Relaxed structures from a DFT study of SiH3CH2CHCH2 adsorbed on Si-terminated IrSi(011) (axes b < a < c)

They can include metastable forms and reference structures, such as a clean host or a free molecule. Learned potentials proposed many of the starting structures, and made any amorphous part.

A slab (C3H8Ir48Si49), relaxed in rev-vdW-DF2 with the first 48 atoms held:
108
Lattice="13.176 0 0 -5.5698 11.9409 0 0 0 25" pbc="T T F"
Si 6.923 2.416 6
Si -0.296 2.818 6
Si 2.237 5.401 6
Si 8.194 5.803 6
Si -2.449 8.386 6
Si 3.507 8.788 6
Si 6.04 11.371 6
Si -1.179 11.774 6
Ir 0.398 0.6 6.788
Ir 4.62 2.107 6.788
Ir 8.888 3.585 6.788
Ir -0.066 5.092 6.788
Ir 4.201 6.571 6.788
Ir 8.423 8.078 6.788
Ir -0.485 9.556 6.788
Ir 3.737 11.063 6.788
Ir 6.696 0.194 7.05
Ir 10.963 1.672 7.05
Ir 2.009 3.179 7.05
Ir 6.277 4.657 7.05
Ir -2.677 6.164 7.05
Ir 1.59 7.643 7.05
Ir 5.812 9.15 7.05
Ir -3.096 10.628 7.05
Si 2.703 0.961 7.837
Si 8.66 1.364 7.837
Si 11.193 3.947 7.837
Si 3.973 4.349 7.837
Si 6.506 6.932 7.837
Si -0.713 7.334 7.837
Si 1.82 9.917 7.837
Si 7.777 10.319 7.837
Si 12.434 0.724 8.916
Si 5.215 1.126 8.916
Si 7.747 3.709 8.916
Si 0.528 4.111 8.916
Si 3.061 6.694 8.916
Si 9.018 7.096 8.916
Si -1.625 9.68 8.916
Si 4.331 10.082 8.916
Ir 10.131 0.415 9.704
Ir 1.222 1.894 9.704
Ir 5.444 3.401 9.704
Ir 9.712 4.879 9.704
Ir 0.758 6.386 9.704
Ir 5.025 7.864 9.704
Ir -3.929 9.371 9.704
Ir 0.339 10.849 9.704
Ir 7.518 1.512 9.891
Ir -1.375 2.976 9.899
Ir 2.833 4.483 9.912
Ir 7.111 5.953 9.903
Ir -1.852 7.466 9.91
Ir 6.632 10.456 9.898
Ir -2.264 11.926 9.907
Ir 2.448 8.987 9.983
Si 3.504 2.266 10.73
Si 9.506 2.65 10.715
Si -1.181 5.252 10.743
Si 4.816 5.621 10.728
Si 7.331 8.229 10.715
Si 0.127 8.613 10.731
Si 2.629 11.27 10.718
Si -4.563 11.602 10.72
Si 0.079 2.106 11.873
Si 6.098 2.443 11.863
Si 8.589 5.099 11.88
Si 1.423 5.431 11.888
Si 3.873 8.005 11.864
Si -3.25 8.425 11.88
Si -0.804 11.053 11.882
Si 5.166 11.417 11.908
Ir 6.852 0.229 12.496
Ir 10.938 1.811 12.524
Ir 5.945 9.169 12.499
Ir 2.136 3.221 12.582
Ir 6.274 4.788 12.553
Ir -2.542 6.214 12.595
Ir 1.555 7.745 12.577
Ir -3.116 10.775 12.558
Ir 8.326 2.837 12.741
Ir 4.169 1.296 12.778
Ir -0.52 4.28 12.788
Ir 3.669 5.803 12.796
Ir 7.985 7.277 12.786
Ir -1.022 8.821 12.775
Ir 3.284 10.127 12.79
Ir 7.437 11.793 12.762
Si 1.817 1.01 13.404
Si 4.399 3.571 13.41
Si 10.314 3.974 13.405
Si -0.298 6.562 13.429
Si 5.659 6.965 13.398
Si 8.183 9.566 13.378
Si 0.956 9.982 13.42
Si 9.009 0.667 13.556
H 5.071 10.389 14.754
C 3.977 10.454 14.852
H 3.71 8.33 15.292
H 0.846 10.063 15.31
C 3.622 11.873 15.287
H 8.202 0 15.773
C 3.514 9.309 15.761
H 9.942 0.402 15.942
Si 1.734 9.342 16.355
H 1.125 7.994 16.514
H 4.132 9.343 16.684
H 1.545 10.164 17.588

A slab (C3H8Ir48Si49), relaxed in rev-vdW-DF2 with the first 48 atoms held:
108
Lattice="13.176 0 0 -5.5698 11.9409 0 0 0 25" pbc="T T F"
Si 6.923 2.416 6
Si -0.296 2.818 6
Si 2.237 5.401 6
Si 8.194 5.803 6
Si -2.449 8.386 6
Si 3.507 8.788 6
Si 6.04 11.371 6
Si -1.179 11.774 6
Ir 0.398 0.6 6.788
Ir 4.62 2.107 6.788
Ir 8.888 3.585 6.788
Ir -0.066 5.092 6.788
Ir 4.201 6.571 6.788
Ir 8.423 8.078 6.788
Ir -0.485 9.556 6.788
Ir 3.737 11.063 6.788
Ir 6.696 0.194 7.05
Ir 10.963 1.672 7.05
Ir 2.009 3.179 7.05
Ir 6.277 4.657 7.05
Ir -2.677 6.164 7.05
Ir 1.59 7.643 7.05
Ir 5.812 9.15 7.05
Ir -3.096 10.628 7.05
Si 2.703 0.961 7.837
Si 8.66 1.364 7.837
Si 11.193 3.947 7.837
Si 3.973 4.349 7.837
Si 6.506 6.932 7.837
Si -0.713 7.334 7.837
Si 1.82 9.917 7.837
Si 7.777 10.319 7.837
Si 12.434 0.724 8.916
Si 5.215 1.126 8.916
Si 7.747 3.709 8.916
Si 0.528 4.111 8.916
Si 3.061 6.694 8.916
Si 9.018 7.096 8.916
Si -1.625 9.68 8.916
Si 4.331 10.082 8.916
Ir 10.131 0.415 9.704
Ir 1.222 1.894 9.704
Ir 5.444 3.401 9.704
Ir 9.712 4.879 9.704
Ir 0.758 6.386 9.704
Ir 5.025 7.864 9.704
Ir -3.929 9.371 9.704
Ir 0.339 10.849 9.704
Ir 7.517 1.511 9.899
Ir -1.374 2.977 9.897
Ir 2.834 4.484 9.909
Ir 7.112 5.959 9.911
Ir -1.849 7.466 9.913
Ir 6.645 10.464 9.912
Ir -2.271 11.922 9.906
Ir 2.448 8.985 9.988
Si 3.51 2.261 10.715
Si 9.509 2.654 10.698
Si -1.18 5.253 10.732
Si 4.814 5.623 10.727
Si 7.333 8.23 10.717
Si 0.129 8.613 10.741
Si 2.632 11.268 10.72
Si -4.589 11.621 10.771
Si 0.068 2.046 11.872
Si 6.098 2.436 11.866
Si 8.582 5.084 11.874
Si 1.423 5.434 11.88
Si 3.873 8.002 11.867
Si -3.25 8.409 11.866
Si -0.819 11.037 11.866
Si 5.205 11.4 11.88
Ir 6.845 0.212 12.513
Ir 10.94 1.79 12.504
Ir 2.123 3.199 12.548
Ir 5.949 9.155 12.493
Ir -3.156 10.785 12.546
Ir 6.267 4.783 12.553
Ir -2.546 6.199 12.59
Ir 1.554 7.753 12.6
Ir 8.326 2.821 12.721
Ir 4.169 1.282 12.765
Ir -0.517 4.262 12.759
Ir 3.66 5.795 12.793
Ir 7.977 7.257 12.792
Ir -1.037 8.812 12.784
Ir 3.309 10.14 12.779
Ir 7.391 11.761 13.15
Si 1.858 1.011 13.421
Si 4.386 3.563 13.395
Si 10.31 3.963 13.39
Si -0.305 6.541 13.418
Si 5.649 6.954 13.414
Si 8.22 9.511 13.411
Si 0.944 9.979 13.409
Si 9.021 0.651 13.53
H 6.639 11.073 14.444
C 3.951 10.48 14.849
H 4.991 10.142 14.926
H -0.583 2.366 15.227
Si 12.263 0.9 15.267
C 3.792 11.938 15.271
H 3.306 9.772 15.389
H 8.419 0.12 15.834
C 10.52 0.644 16.041
H 0.026 0.358 16.312
H 10.204 1.654 16.363
H 10.7 0.071 16.97

A slab (C3H8Ir48Si49), relaxed in rev-vdW-DF2 with the first 48 atoms held:
108
Lattice="13.176 0 0 -5.5698 11.9409 0 0 0 25" pbc="T T F"
Si 6.923 2.416 6
Si -0.296 2.818 6
Si 2.237 5.401 6
Si 8.194 5.803 6
Si -2.449 8.386 6
Si 3.507 8.788 6
Si 6.04 11.371 6
Si -1.179 11.774 6
Ir 0.398 0.6 6.788
Ir 4.62 2.107 6.788
Ir 8.888 3.585 6.788
Ir -0.066 5.092 6.788
Ir 4.201 6.571 6.788
Ir 8.423 8.078 6.788
Ir -0.485 9.556 6.788
Ir 3.737 11.063 6.788
Ir 6.696 0.194 7.05
Ir 10.963 1.672 7.05
Ir 2.009 3.179 7.05
Ir 6.277 4.657 7.05
Ir -2.677 6.164 7.05
Ir 1.59 7.643 7.05
Ir 5.812 9.15 7.05
Ir -3.096 10.628 7.05
Si 2.703 0.961 7.837
Si 8.66 1.364 7.837
Si 11.193 3.947 7.837
Si 3.973 4.349 7.837
Si 6.506 6.932 7.837
Si -0.713 7.334 7.837
Si 1.82 9.917 7.837
Si 7.777 10.319 7.837
Si 12.434 0.724 8.916
Si 5.215 1.126 8.916
Si 7.747 3.709 8.916
Si 0.528 4.111 8.916
Si 3.061 6.694 8.916
Si 9.018 7.096 8.916
Si -1.625 9.68 8.916
Si 4.331 10.082 8.916
Ir 10.131 0.415 9.704
Ir 1.222 1.894 9.704
Ir 5.444 3.401 9.704
Ir 9.712 4.879 9.704
Ir 0.758 6.386 9.704
Ir 5.025 7.864 9.704
Ir -3.929 9.371 9.704
Ir 0.339 10.849 9.704
Ir 7.518 1.51 9.9
Ir -1.374 2.977 9.897
Ir 2.833 4.483 9.912
Ir 7.112 5.954 9.903
Ir -1.851 7.467 9.912
Ir 6.634 10.457 9.901
Ir -2.263 11.928 9.908
Ir 2.446 8.989 9.979
Si 3.504 2.268 10.734
Si 9.508 2.651 10.712
Si -1.181 5.253 10.745
Si 4.815 5.625 10.729
Si 7.331 8.23 10.719
Si 0.122 8.622 10.733
Si 2.629 11.268 10.736
Si -4.561 11.603 10.723
Si 0.089 2.115 11.873
Si 6.103 2.448 11.867
Si 8.593 5.107 11.879
Si 1.431 5.435 11.885
Si 3.883 8.022 11.861
Si -3.243 8.434 11.882
Si -0.799 11.064 11.877
Si 5.179 11.427 11.905
Ir 6.859 0.235 12.533
Ir 10.946 1.823 12.521
Ir 5.953 9.178 12.513
Ir 2.143 3.23 12.59
Ir 6.278 4.797 12.552
Ir -2.539 6.221 12.598
Ir 1.563 7.761 12.56
Ir -3.111 10.783 12.564
Ir 8.332 2.846 12.737
Ir 4.176 1.306 12.783
Ir -0.513 4.29 12.793
Ir 3.673 5.817 12.796
Ir 7.992 7.285 12.79
Ir -1.018 8.828 12.792
Ir 3.307 10.154 12.812
Ir 7.444 11.802 12.766
Si 1.823 1.018 13.409
Si 4.403 3.584 13.412
Si 10.32 3.983 13.409
Si -0.294 6.571 13.42
Si 5.664 6.973 13.4
Si 8.191 9.574 13.385
Si 0.952 9.992 13.408
Si 9.028 0.687 13.564
H 5.108 10.415 14.773
C 4.017 10.511 14.879
H 3.534 8.404 15.222
C 3.67 11.93 15.304
C 3.458 9.385 15.724
H 8.266 0.04 15.819
H 10.011 0.477 15.92
H 2.391 9.544 15.956
H 5.87 8.96 17.015
Si 4.439 9.23 17.349
H 4.357 10.491 18.141
H 3.896 8.099 18.157

A slab (C3H8Ir48Si49), relaxed in rev-vdW-DF2 with the first 48 atoms held:
108
Lattice="13.176 0 0 -5.5698 11.9409 0 0 0 25" pbc="T T F"
Si 6.923 2.416 6
Si -0.296 2.818 6
Si 2.237 5.401 6
Si 8.194 5.803 6
Si -2.449 8.386 6
Si 3.507 8.788 6
Si 6.04 11.371 6
Si -1.179 11.774 6
Ir 0.398 0.6 6.788
Ir 4.62 2.107 6.788
Ir 8.888 3.585 6.788
Ir -0.066 5.092 6.788
Ir 4.201 6.571 6.788
Ir 8.423 8.078 6.788
Ir -0.485 9.556 6.788
Ir 3.737 11.063 6.788
Ir 6.696 0.194 7.05
Ir 10.963 1.672 7.05
Ir 2.009 3.179 7.05
Ir 6.277 4.657 7.05
Ir -2.677 6.164 7.05
Ir 1.59 7.643 7.05
Ir 5.812 9.15 7.05
Ir -3.096 10.628 7.05
Si 2.703 0.961 7.837
Si 8.66 1.364 7.837
Si 11.193 3.947 7.837
Si 3.973 4.349 7.837
Si 6.506 6.932 7.837
Si -0.713 7.334 7.837
Si 1.82 9.917 7.837
Si 7.777 10.319 7.837
Si 12.434 0.724 8.916
Si 5.215 1.126 8.916
Si 7.747 3.709 8.916
Si 0.528 4.111 8.916
Si 3.061 6.694 8.916
Si 9.018 7.096 8.916
Si -1.625 9.68 8.916
Si 4.331 10.082 8.916
Ir 10.131 0.415 9.704
Ir 1.222 1.894 9.704
Ir 5.444 3.401 9.704
Ir 9.712 4.879 9.704
Ir 0.758 6.386 9.704
Ir 5.025 7.864 9.704
Ir -3.929 9.371 9.704
Ir 0.339 10.849 9.704
Ir 7.523 1.502 9.911
Ir -1.37 2.976 9.903
Ir 7.118 5.96 9.907
Ir -1.848 7.472 9.913
Ir 2.428 8.946 9.91
Ir 6.637 10.453 9.907
Ir -2.261 11.926 9.901
Ir 2.838 4.485 9.965
Si 3.493 2.268 10.744
Si 9.508 2.654 10.729
Si -1.173 5.254 10.736
Si 4.841 5.639 10.723
Si 0.136 8.621 10.741
Si 2.629 11.225 10.742
Si -4.552 11.61 10.724
Si 7.318 8.24 10.751
Si 0.18 2.11 11.904
Si 6.142 2.49 11.875
Si 8.603 5.13 11.881
Si 1.455 5.48 11.873
Si 3.916 8.116 11.883
Si -3.233 8.455 11.885
Si -0.775 11.093 11.871
Si 5.252 11.441 11.876
Ir -3.087 10.794 12.546
Ir 6.846 0.286 12.579
Ir 10.998 1.847 12.552
Ir 6.302 4.824 12.582
Ir -2.524 6.251 12.596
Ir 1.61 7.819 12.591
Ir 5.97 9.236 12.597
Ir 4.169 1.328 12.77
Ir 8.383 2.874 12.793
Ir 2.104 3.292 12.76
Ir -0.494 4.335 12.79
Ir 3.699 5.856 12.76
Ir 8.007 7.315 12.814
Ir -0.994 8.853 12.8
Ir 3.317 10.305 12.809
Ir 7.487 11.82 12.754
Si 9.111 0.648 13.404
Si 4.435 3.601 13.386
Si 10.351 4.031 13.404
Si -0.277 6.619 13.409
Si 5.665 7.017 13.406
Si 8.226 9.605 13.424
Si 0.981 10.015 13.409
Si 1.878 0.967 13.633
H 0.412 3.305 14.844
C 1.51 3.154 14.89
H 2.104 5.224 15.242
C 1.759 1.711 15.362
C 2.129 4.243 15.75
H 2.743 1.619 15.855
H 0.984 1.314 16.035
H 3.193 4.024 15.956
H -0.218 4.82 17.09
Si 1.203 4.466 17.394
H 1.22 3.212 18.203
H 1.825 5.567 18.186
